Relaxed structures from a DFT study of the reaction Mo((CH3)3CN)2(N(CH3)2)2* → Mo(CH3C(CH2)(CH3)N)((CH3)3CN)(N(CH3)2)2* + H* on Mo(110) precovered with 3.4 C2H5 per nm²

They can include metastable forms and reference structures, such as a clean host or a free molecule. Learned potentials proposed many of the starting structures, and made any amorphous part.

A slab (C12H30Mo100), relaxed in rev-vdW-DF2 with the first 50 atoms held:
142
Lattice="13.6343 0 0 -4.5448 12.8545 0 0 0 25" pbc="T T F"
Mo 0 0 6
Mo 2.727 0 6
Mo 5.454 0 6
Mo 8.181 0 6
Mo 10.907 0 6
Mo -0.909 2.571 6
Mo 1.818 2.571 6
Mo 4.545 2.571 6
Mo 7.272 2.571 6
Mo 9.998 2.571 6
Mo -1.818 5.142 6
Mo 0.909 5.142 6
Mo 3.636 5.142 6
Mo 6.363 5.142 6
Mo 9.089 5.142 6
Mo -2.727 7.713 6
Mo 0 7.713 6
Mo 2.727 7.713 6
Mo 5.454 7.713 6
Mo 8.181 7.713 6
Mo -3.636 10.284 6
Mo -0.909 10.284 6
Mo 1.818 10.284 6
Mo 4.545 10.284 6
Mo 7.272 10.284 6
Mo 0.909 1.286 8.226
Mo 3.636 1.286 8.226
Mo 6.363 1.286 8.226
Mo 9.089 1.286 8.226
Mo 11.816 1.286 8.226
Mo 0 3.856 8.226
Mo 2.727 3.856 8.226
Mo 5.454 3.856 8.226
Mo 8.181 3.856 8.226
Mo 10.907 3.856 8.226
Mo -0.909 6.427 8.226
Mo 1.818 6.427 8.226
Mo 4.545 6.427 8.226
Mo 7.272 6.427 8.226
Mo 9.999 6.427 8.226
Mo -1.818 8.998 8.226
Mo 0.909 8.998 8.226
Mo 3.636 8.998 8.226
Mo 6.363 8.998 8.226
Mo 9.089 8.998 8.226
Mo -2.727 11.569 8.226
Mo 0 11.569 8.226
Mo 2.727 11.569 8.226
Mo 5.454 11.569 8.226
Mo 8.181 11.569 8.226
Mo 7.284 2.557 10.442
Mo 9.986 2.561 10.437
Mo -0.003 7.716 10.44
Mo 5.437 7.724 10.446
Mo -3.634 10.274 10.45
Mo 1.822 10.302 10.426
Mo 0.024 0.005 10.469
Mo 2.721 0.011 10.452
Mo 5.459 0.002 10.454
Mo 8.186 -0.001 10.458
Mo 10.907 0.003 10.451
Mo -0.894 2.573 10.462
Mo 1.819 2.569 10.472
Mo 4.551 2.582 10.452
Mo 0.901 5.146 10.49
Mo 3.63 5.147 10.465
Mo 6.357 5.143 10.467
Mo 9.093 5.134 10.462
Mo 11.807 5.148 10.454
Mo -2.715 7.71 10.473
Mo 2.731 7.705 10.475
Mo 8.175 7.705 10.453
Mo -0.914 10.286 10.464
Mo 4.539 10.289 10.456
Mo 7.271 10.284 10.454
Mo 3.672 1.24 12.585
Mo 6.37 1.29 12.595
Mo 9.089 1.301 12.605
Mo 11.806 1.258 12.562
Mo 0.017 3.846 12.64
Mo 5.501 3.812 12.568
Mo 10.975 3.826 12.598
Mo 2.7 3.942 12.622
Mo 8.245 3.854 12.63
Mo 1.787 6.505 12.642
Mo 7.222 6.481 12.58
Mo -1.885 9.027 12.634
Mo 0.883 9.008 12.594
Mo 3.66 9.019 12.563
Mo 6.357 9.008 12.601
Mo 9.053 9.06 12.611
Mo 0.071 11.516 12.569
Mo 2.74 11.58 12.602
Mo 5.434 11.574 12.602
Mo 8.113 11.601 12.574
Mo 0.943 1.268 12.71
Mo -0.933 6.435 12.68
Mo 4.548 6.395 12.728
Mo 9.93 6.425 12.656
Mo -2.728 11.562 12.667
C 8.41 5.622 14.345
C 2.271 0.518 14.416
C -1.254 4.515 14.431
C 4.342 4.664 14.361
C 0.68 7.484 14.411
C -3.071 9.74 14.451
H 3.279 0.999 14.644
H 0.328 1.648 14.648
H 3.35 4.171 14.639
H 11.29 4.18 14.577
H -1.384 5.627 14.604
H 7.435 6.12 14.648
H -0.422 7.252 14.572
H 0.634 8.625 14.567
H 9.514 9.299 14.623
H -3.32 10.83 14.621
H 5.106 3.885 14.673
H 8.261 4.538 14.654
H 10.439 6.621 14.659
H 4.378 6.916 14.741
H -2.104 12.324 14.749
C 4.544 5.895 15.244
C 9.517 6.223 15.21
C 1.186 1.175 15.252
H 0.538 4.036 15.621
H 1.671 5.926 15.601
C -0.558 3.989 15.703
H 5.559 5.929 15.659
C 1.401 6.99 15.676
H -2.045 8.223 15.679
C -2.245 9.305 15.679
H -1.273 9.822 15.689
H 9.152 7.099 15.766
H 2.318 7.573 15.834
H 0.661 0.448 15.89
H 1.566 2.01 15.856
H -0.841 2.944 15.886
H 9.94 5.487 15.912
H 3.819 5.934 16.071
H -0.85 4.576 16.593
H 0.765 7.105 16.573
H -2.766 9.545 16.624
